Relaxed structures from a DFT study of HCl adsorbed on Mo(321) precovered with 9.0 Cl per nm²

They can include metastable forms and reference structures, such as a clean host or a free molecule. Learned potentials proposed many of the starting structures, and made any amorphous part.

A slab (Cl11HMo66), relaxed in rev-vdW-DF2 with the first 30 atoms held:
78
Lattice="9.9571 0 0 -1.9914 11.1768 0 0 0 25" pbc="T T F"
Mo 0 0 6
Mo 7.966 1.863 6
Mo 5.974 3.726 6
Mo 3.983 5.588 6
Mo 1.991 7.451 6
Mo 0 9.314 6
Mo 2.987 0.532 6.841
Mo 0.996 2.395 6.841
Mo 8.961 4.258 6.841
Mo 6.97 6.121 6.841
Mo 4.978 7.983 6.841
Mo 2.987 9.846 6.841
Mo 5.974 1.065 7.683
Mo 3.983 2.927 7.683
Mo 1.991 4.79 7.683
Mo 0 6.653 7.683
Mo 7.966 8.516 7.683
Mo 5.974 10.379 7.683
Mo 8.961 1.597 8.525
Mo 6.97 3.46 8.525
Mo 4.978 5.322 8.525
Mo 2.987 7.185 8.525
Mo 0.996 9.048 8.525
Mo -0.996 10.911 8.525
Mo 3.983 0.266 9.366
Mo 1.991 2.129 9.366
Mo 0 3.992 9.366
Mo 7.966 5.854 9.366
Mo 5.974 7.717 9.366
Mo 3.983 9.58 9.366
Mo 6.989 0.811 10.222
Mo 4.994 2.681 10.221
Mo 3.007 4.521 10.192
Mo 1.017 6.403 10.21
Mo -0.981 8.273 10.225
Mo 6.99 10.116 10.226
Mo 4.038 6.893 11.048
Mo 0.041 1.3 11.09
Mo 7.989 3.172 11.055
Mo 6.001 5.031 11.065
Mo 2.035 8.78 11.061
Mo 0.039 10.613 11.105
Mo 5.01 0.008 11.85
Mo -0.983 5.602 11.807
Mo 3.008 1.851 11.886
Mo 1.014 3.734 11.861
Mo 6.987 7.441 11.941
Mo 5.036 9.342 11.857
Mo 2.021 6.045 12.674
Mo 7.995 0.436 12.799
Mo 6.015 2.304 12.784
Mo 3.962 4.188 12.793
Mo 0.02 7.836 12.793
Mo 7.982 9.725 12.827
Mo 8.971 3.081 13.422
Mo 3.031 8.466 13.43
Mo 0.976 1.139 13.53
Mo 6.982 4.792 13.537
Mo 4.948 6.81 13.495
Mo 1.04 10.423 13.59
Mo 3.843 1.522 14.286
Mo -0.037 5.271 14.293
Mo 7.96 7.084 14.339
Mo 3.992 10.879 14.28
Mo 1.977 3.447 14.369
Mo 5.851 8.985 14.478
Cl 8.949 1.397 15.137
Cl 4.858 4.986 15.082
Cl 1.285 8.434 15.12
Cl -0.927 10.45 15.069
Cl 5.948 1.938 15.439
Cl 8.058 5.119 15.995
Cl 1.478 5.077 16.184
Cl 2.778 2.155 16.398
Cl 7.241 8.219 16.355
Cl 4.568 9.878 16.411
H 2.721 0.084 17.714
Cl 0.807 10.123 18.335

A slab (Cl11HMo66), relaxed in rev-vdW-DF2 with the first 30 atoms held:
78
Lattice="9.9571 0 0 -1.9914 11.1768 0 0 0 25" pbc="T T F"
Mo 0 0 6
Mo 7.966 1.863 6
Mo 5.974 3.726 6
Mo 3.983 5.588 6
Mo 1.991 7.451 6
Mo 0 9.314 6
Mo 2.987 0.532 6.841
Mo 0.996 2.395 6.841
Mo 8.961 4.258 6.841
Mo 6.97 6.121 6.841
Mo 4.978 7.983 6.841
Mo 2.987 9.846 6.841
Mo 5.974 1.065 7.683
Mo 3.983 2.927 7.683
Mo 1.991 4.79 7.683
Mo 0 6.653 7.683
Mo 7.966 8.516 7.683
Mo 5.974 10.379 7.683
Mo 8.961 1.597 8.525
Mo 6.97 3.46 8.525
Mo 4.978 5.322 8.525
Mo 2.987 7.185 8.525
Mo 0.996 9.048 8.525
Mo -0.996 10.911 8.525
Mo 3.983 0.266 9.366
Mo 1.991 2.129 9.366
Mo 0 3.992 9.366
Mo 7.966 5.854 9.366
Mo 5.974 7.717 9.366
Mo 3.983 9.58 9.366
Mo 6.989 0.811 10.22
Mo 4.993 2.681 10.221
Mo 3.007 4.522 10.192
Mo 1.018 6.403 10.21
Mo -0.98 8.273 10.227
Mo 6.989 10.116 10.226
Mo 4.037 6.892 11.048
Mo 0.041 1.301 11.09
Mo 7.989 3.171 11.054
Mo 6.001 5.031 11.065
Mo 2.035 8.779 11.061
Mo 0.04 10.614 11.106
Mo 5.012 0.007 11.848
Mo -0.983 5.604 11.808
Mo 3.009 1.853 11.886
Mo 1.014 3.735 11.861
Mo 6.987 7.442 11.94
Mo 5.034 9.341 11.857
Mo 2.019 6.045 12.678
Mo 7.995 0.435 12.799
Mo 6.016 2.306 12.783
Mo 3.961 4.188 12.794
Mo 0.019 7.838 12.795
Mo 7.982 9.724 12.827
Mo 8.973 3.085 13.422
Mo 3.03 8.463 13.431
Mo 0.977 1.14 13.531
Mo 6.98 4.793 13.532
Mo 4.946 6.809 13.496
Mo 1.041 10.421 13.591
Mo 3.845 1.518 14.283
Mo -0.032 5.269 14.296
Mo 7.958 7.086 14.335
Mo 3.992 10.882 14.28
Mo 1.974 3.447 14.375
Mo 5.854 8.983 14.476
Cl 8.934 1.376 15.104
Cl 4.851 4.987 15.086
Cl -0.92 10.455 15.075
Cl 1.306 8.448 15.15
Cl 5.95 1.942 15.435
Cl 8.052 5.127 15.988
Cl 1.468 5.074 16.219
Cl 2.774 2.148 16.37
Cl 7.243 8.219 16.355
Cl 4.58 9.888 16.411
H 0.256 3.567 17.762
Cl -0.43 2.68 18.421

A slab (Cl11HMo66), relaxed in rev-vdW-DF2 with the first 30 atoms held:
78
Lattice="9.9571 0 0 -1.9914 11.1768 0 0 0 25" pbc="T T F"
Mo 0 0 6
Mo 7.966 1.863 6
Mo 5.974 3.726 6
Mo 3.983 5.588 6
Mo 1.991 7.451 6
Mo 0 9.314 6
Mo 2.987 0.532 6.841
Mo 0.996 2.395 6.841
Mo 8.961 4.258 6.841
Mo 6.97 6.121 6.841
Mo 4.978 7.983 6.841
Mo 2.987 9.846 6.841
Mo 5.974 1.065 7.683
Mo 3.983 2.927 7.683
Mo 1.991 4.79 7.683
Mo 0 6.653 7.683
Mo 7.966 8.516 7.683
Mo 5.974 10.379 7.683
Mo 8.961 1.597 8.525
Mo 6.97 3.46 8.525
Mo 4.978 5.322 8.525
Mo 2.987 7.185 8.525
Mo 0.996 9.048 8.525
Mo -0.996 10.911 8.525
Mo 3.983 0.266 9.366
Mo 1.991 2.129 9.366
Mo 0 3.992 9.366
Mo 7.966 5.854 9.366
Mo 5.974 7.717 9.366
Mo 3.983 9.58 9.366
Mo 6.989 0.811 10.221
Mo 4.993 2.68 10.221
Mo 3.007 4.521 10.191
Mo 1.017 6.404 10.21
Mo -0.98 8.273 10.227
Mo 6.99 10.116 10.226
Mo 4.037 6.893 11.048
Mo 0.041 1.301 11.089
Mo 7.988 3.172 11.054
Mo 6 5.032 11.065
Mo 2.035 8.78 11.062
Mo 0.04 10.614 11.105
Mo 5.011 0.007 11.848
Mo -0.983 5.604 11.807
Mo 3.007 1.852 11.885
Mo 1.013 3.736 11.86
Mo 6.987 7.442 11.941
Mo 5.035 9.342 11.859
Mo 2.019 6.046 12.677
Mo 7.996 0.439 12.798
Mo 6.016 2.304 12.782
Mo 3.959 4.186 12.791
Mo 0.019 7.837 12.795
Mo 7.981 9.726 12.827
Mo 8.972 3.084 13.421
Mo 3.029 8.463 13.433
Mo 0.976 1.141 13.529
Mo 6.984 4.792 13.536
Mo 4.949 6.812 13.498
Mo 1.041 10.421 13.592
Mo 3.844 1.519 14.284
Mo -0.039 5.274 14.299
Mo 7.959 7.085 14.337
Mo 3.993 10.881 14.278
Mo 1.974 3.447 14.372
Mo 5.855 8.988 14.473
Cl 8.949 1.398 15.134
Cl 4.859 4.973 15.061
Cl -0.919 10.456 15.074
Cl 1.309 8.451 15.154
Cl 5.95 1.939 15.435
Cl 8.048 5.128 16
Cl 1.469 5.074 16.187
Cl 2.773 2.155 16.372
Cl 7.266 8.238 16.372
Cl 4.581 9.89 16.411
H 5.567 7.041 17.711
Cl 4.566 6.451 18.293

A slab (Cl11HMo66), relaxed in rev-vdW-DF2 with the first 30 atoms held:
78
Lattice="9.9571 0 0 -1.9914 11.1768 0 0 0 25" pbc="T T F"
Mo 0 0 6
Mo 7.966 1.863 6
Mo 5.974 3.726 6
Mo 3.983 5.588 6
Mo 1.991 7.451 6
Mo 0 9.314 6
Mo 2.987 0.532 6.841
Mo 0.996 2.395 6.841
Mo 8.961 4.258 6.841
Mo 6.97 6.121 6.841
Mo 4.978 7.983 6.841
Mo 2.987 9.846 6.841
Mo 5.974 1.065 7.683
Mo 3.983 2.927 7.683
Mo 1.991 4.79 7.683
Mo 0 6.653 7.683
Mo 7.966 8.516 7.683
Mo 5.974 10.379 7.683
Mo 8.961 1.597 8.525
Mo 6.97 3.46 8.525
Mo 4.978 5.322 8.525
Mo 2.987 7.185 8.525
Mo 0.996 9.048 8.525
Mo -0.996 10.911 8.525
Mo 3.983 0.266 9.366
Mo 1.991 2.129 9.366
Mo 0 3.992 9.366
Mo 7.966 5.854 9.366
Mo 5.974 7.717 9.366
Mo 3.983 9.58 9.366
Mo 6.989 0.81 10.221
Mo 4.994 2.68 10.223
Mo 3.007 4.521 10.192
Mo 1.017 6.403 10.21
Mo -0.981 8.273 10.226
Mo 6.99 10.116 10.226
Mo 4.037 6.892 11.048
Mo 0.041 1.301 11.089
Mo 7.988 3.172 11.054
Mo 6 5.032 11.065
Mo 2.034 8.78 11.061
Mo 0.041 10.614 11.106
Mo -0.983 5.605 11.806
Mo 5.013 0.007 11.852
Mo 3.009 1.852 11.886
Mo 1.014 3.735 11.86
Mo 6.987 7.442 11.941
Mo 5.035 9.34 11.856
Mo 2.02 6.045 12.676
Mo 7.996 0.437 12.798
Mo 6.016 2.305 12.783
Mo 3.961 4.186 12.795
Mo 0.02 7.838 12.794
Mo 7.982 9.725 12.827
Mo 8.972 3.087 13.418
Mo 3.029 8.463 13.43
Mo 0.977 1.139 13.531
Mo 6.982 4.793 13.537
Mo 4.947 6.809 13.496
Mo 1.038 10.424 13.593
Mo 3.845 1.519 14.287
Mo -0.035 5.274 14.296
Mo 7.959 7.085 14.337
Mo 3.997 10.88 14.276
Mo 1.974 3.445 14.373
Mo 5.85 8.981 14.475
Cl 8.942 1.391 15.11
Cl 4.857 4.984 15.082
Cl 1.301 8.448 15.146
Cl -0.925 10.454 15.075
Cl 5.95 1.926 15.452
Cl 8.054 5.122 15.992
Cl 1.469 5.071 16.191
Cl 2.766 2.148 16.372
Cl 7.238 8.221 16.355
Cl 4.522 9.835 16.426
H 6.144 10.946 17.847
Cl 9.12 0.336 18.481

A slab (Cl11HMo66), relaxed in rev-vdW-DF2 with the first 30 atoms held:
78
Lattice="9.9571 0 0 -1.9914 11.1768 0 0 0 25" pbc="T T F"
Mo 0 0 6
Mo 7.966 1.863 6
Mo 5.974 3.726 6
Mo 3.983 5.588 6
Mo 1.991 7.451 6
Mo 0 9.314 6
Mo 2.987 0.532 6.841
Mo 0.996 2.395 6.841
Mo 8.961 4.258 6.841
Mo 6.97 6.121 6.841
Mo 4.978 7.983 6.841
Mo 2.987 9.846 6.841
Mo 5.974 1.065 7.683
Mo 3.983 2.927 7.683
Mo 1.991 4.79 7.683
Mo 0 6.653 7.683
Mo 7.966 8.516 7.683
Mo 5.974 10.379 7.683
Mo 8.961 1.597 8.525
Mo 6.97 3.46 8.525
Mo 4.978 5.322 8.525
Mo 2.987 7.185 8.525
Mo 0.996 9.048 8.525
Mo -0.996 10.911 8.525
Mo 3.983 0.266 9.366
Mo 1.991 2.129 9.366
Mo 0 3.992 9.366
Mo 7.966 5.854 9.366
Mo 5.974 7.717 9.366
Mo 3.983 9.58 9.366
Mo 6.995 0.813 10.217
Mo 5.007 2.648 10.199
Mo 2.994 4.537 10.221
Mo 1.01 6.393 10.217
Mo -0.978 8.27 10.214
Mo 6.992 10.144 10.207
Mo 6.018 5.038 11.018
Mo 4.008 6.915 11.047
Mo 0.039 1.32 11.084
Mo 8.016 3.163 11.092
Mo 2.029 8.75 11.1
Mo 0.032 10.62 11.107
Mo 7.002 7.499 11.817
Mo 3.044 1.866 11.859
Mo 1.008 3.718 11.904
Mo -0.972 5.594 11.869
Mo 5.008 9.312 11.856
Mo 3.014 11.142 11.899
Mo 4.033 4.172 12.671
Mo 7.987 0.422 12.784
Mo 6.018 2.355 12.774
Mo 2.017 5.953 12.824
Mo 0.035 7.857 12.785
Mo 7.994 9.751 12.801
Mo 6.948 4.941 13.413
Mo 4.987 6.644 13.404
Mo 1.008 10.45 13.528
Mo 1.01 1.154 13.568
Mo 8.967 3.032 13.587
Mo 2.963 8.534 13.589
Mo 3.982 1.596 14.217
Mo 7.964 7.133 14.258
Mo 5.771 9 14.331
Mo 4.008 10.792 14.326
Mo 1.993 3.443 14.361
Mo -0.117 5.245 14.466
Cl 9.027 1.119 15.112
Cl 6.889 3.246 15.089
Cl 3.221 6.535 15.094
Cl 0.968 8.562 15.09
Cl 7.922 9.373 15.392
Cl 2.271 0.388 15.705
Cl 3.893 3.309 15.984
Cl 0.901 4.123 16.41
Cl 8.59 6.233 16.41
Cl 5.698 0.223 16.623
Cl 5.195 8.51 16.921
H 4.527 9.698 17.021
